Relaxed surfaces of Mg2V2O7 (P21/c)

Miller indices refer to the conventional cell with roughly a = 6.6 Å, b = 8.4 Å, c = 9.5 Å, beta = 100.6°. A slab's termination, or an adsorbate's site, needn't be the most stable one. Unless it was free, the lattice is the bulk crystal's, which may come from another functional.

A (010) slab with H2O added as an adsorbate (H2Mg8O29V8), relaxed in r2SCAN with the first 32 atoms held:
47
Lattice="6.6024 0 0 1.7571 9.2926 0 0 0 24.9987" pbc="T T F"
O 2.655 3.427 5.674
V 2.981 3.479 7.221
O 4.683 3.6 7.561
O 2.83 1.758 7.985
O 6.096 6.412 8.002
O 7.032 8.981 7.992
O 1.842 4.476 8.07
Mg 6.385 4.415 8.151
Mg 4.933 1.614 8.283
O 6.781 2.314 8.54
V 6.8 7.611 8.9
V 1.601 1.809 9.291
O 1.669 7.022 9.595
O 1.385 0.34 10.103
Mg 1.931 5.015 10.086
O 4.656 1.466 10.24
O 6.504 4.658 10.202
O 3.906 5.54 10.192
Mg 3.53 7.594 10.167
O 5.586 8.143 10.231
O 2.127 2.981 10.409
V 5.15 4.93 11.194
V 4.272 0.283 11.304
O 3.005 7.627 12.089
O 5.625 0.012 12.297
O 3.027 0.894 12.306
Mg 2.651 2.948 12.332
O 4.708 3.496 12.268
O 5.535 6.113 12.259
Mg 1.053 0.368 12.413
O 2.264 4.987 12.396
O 0.79 2.375 12.903
V 2.482 6.454 13.203
V 5.924 2.975 13.594
O 7.682 6.965 13.98
Mg 5.834 6.259 14.185
O 2.796 9.134 14.404
O 5.208 1.792 14.49
O 6.164 4.346 14.508
O 3.711 6.392 14.523
Mg 7.318 9.088 14.533
O 5.539 8.237 14.859
V 3.878 8.107 15.242
O 7.609 8.941 16.581
O 3.58 8.134 16.83
H 1.883 8.676 16.931
H 6.933 8.632 17.186

A (010) slab with NH3 added as an adsorbate (H3Mg8NO28V8), relaxed in r2SCAN with the first 32 atoms held:
48
Lattice="6.6024 0 0 1.7571 9.2926 0 0 0 24.9987" pbc="T T F"
O 2.655 3.427 5.674
V 2.981 3.479 7.221
O 4.683 3.6 7.561
O 2.83 1.758 7.985
O 6.096 6.412 8.002
O 7.032 8.981 7.992
O 1.842 4.476 8.07
Mg 6.385 4.415 8.151
Mg 4.933 1.614 8.283
O 6.781 2.314 8.54
V 6.8 7.611 8.9
V 1.601 1.809 9.291
O 1.669 7.022 9.595
O 1.385 0.34 10.103
Mg 1.931 5.015 10.086
O 4.656 1.466 10.24
O 6.504 4.658 10.202
O 3.906 5.54 10.192
Mg 3.53 7.594 10.167
O 5.586 8.143 10.231
O 2.127 2.981 10.409
V 5.15 4.93 11.194
V 4.272 0.283 11.304
O 3.005 7.627 12.089
O 5.625 0.012 12.297
O 3.027 0.894 12.306
Mg 2.651 2.948 12.332
O 4.708 3.496 12.268
O 5.535 6.113 12.259
Mg 1.053 0.368 12.413
O 2.264 4.987 12.396
O 0.79 2.375 12.903
V 2.486 6.453 13.207
V 5.927 2.982 13.59
O 7.693 6.96 13.999
Mg 5.838 6.265 14.177
O 2.788 9.142 14.41
O 5.207 1.809 14.498
O 6.174 4.35 14.507
O 3.713 6.379 14.522
Mg 7.32 9.089 14.533
O 5.534 8.237 14.792
V 3.887 8.106 15.229
N 7.474 9.193 16.715
O 3.668 8.136 16.822
H 5.683 0.888 16.944
H 1.741 8.827 17.102
H 6.699 8.756 17.202

A (010) slab with H2O added as an adsorbate (H2Mg8O29V8), relaxed in HSE06+D4 with the first 32 atoms held:
47
Lattice="6.6024 0 0 1.7571 9.2926 0 0 0 24.9987" pbc="T T F"
O 2.655 3.427 5.674
V 2.981 3.479 7.221
O 4.683 3.6 7.561
O 2.83 1.758 7.985
O 6.096 6.412 8.002
O 7.032 8.981 7.992
O 1.842 4.476 8.07
Mg 6.385 4.415 8.151
Mg 4.933 1.614 8.283
O 6.781 2.314 8.54
V 6.8 7.611 8.9
V 1.601 1.809 9.291
O 1.669 7.022 9.595
O 1.385 0.34 10.103
Mg 1.931 5.015 10.086
O 4.656 1.466 10.24
O 6.504 4.658 10.202
O 3.906 5.54 10.192
Mg 3.53 7.594 10.167
O 5.586 8.143 10.231
O 2.127 2.981 10.409
V 5.15 4.93 11.194
V 4.272 0.283 11.304
O 3.005 7.627 12.089
O 5.625 0.012 12.297
O 3.027 0.894 12.306
Mg 2.651 2.948 12.332
O 4.708 3.496 12.268
O 5.535 6.113 12.259
Mg 1.053 0.368 12.413
O 2.264 4.987 12.396
O 0.79 2.375 12.903
V 2.48 6.452 13.182
V 5.931 2.972 13.582
O 7.692 6.95 13.951
Mg 5.844 6.252 14.171
O 2.801 9.123 14.392
O 5.223 1.8 14.47
O 6.163 4.334 14.485
O 3.705 6.4 14.491
Mg 7.313 9.088 14.503
O 5.539 8.226 14.835
V 3.886 8.104 15.209
O 7.603 8.933 16.555
O 3.588 8.119 16.781
H 1.876 8.671 16.899
H 6.925 8.623 17.155

A (010) slab with NH3 added as an adsorbate (H3Mg8NO28V8), relaxed in HSE06+D4 with the first 32 atoms held:
48
Lattice="6.6024 0 0 1.7571 9.2926 0 0 0 24.9987" pbc="T T F"
O 2.655 3.427 5.674
V 2.981 3.479 7.221
O 4.683 3.6 7.561
O 2.83 1.758 7.985
O 6.096 6.412 8.002
O 7.032 8.981 7.992
O 1.842 4.476 8.07
Mg 6.385 4.415 8.151
Mg 4.933 1.614 8.283
O 6.781 2.314 8.54
V 6.8 7.611 8.9
V 1.601 1.809 9.291
O 1.669 7.022 9.595
O 1.385 0.34 10.103
Mg 1.931 5.015 10.086
O 4.656 1.466 10.24
O 6.504 4.658 10.202
O 3.906 5.54 10.192
Mg 3.53 7.594 10.167
O 5.586 8.143 10.231
O 2.127 2.981 10.409
V 5.15 4.93 11.194
V 4.272 0.283 11.304
O 3.005 7.627 12.089
O 5.625 0.012 12.297
O 3.027 0.894 12.306
Mg 2.651 2.948 12.332
O 4.708 3.496 12.268
O 5.535 6.113 12.259
Mg 1.053 0.368 12.413
O 2.264 4.987 12.396
O 0.79 2.375 12.903
V 2.484 6.451 13.185
V 5.934 2.979 13.578
O 7.702 6.946 13.968
Mg 5.849 6.258 14.163
O 2.797 9.13 14.396
O 5.226 1.817 14.481
O 6.173 4.338 14.482
O 3.707 6.39 14.491
Mg 7.319 9.086 14.504
O 5.538 8.224 14.767
V 3.898 8.105 15.196
N 7.484 9.185 16.685
O 3.681 8.124 16.773
H 5.676 0.876 16.919
H 1.758 8.828 17.06
H 6.718 8.728 17.164
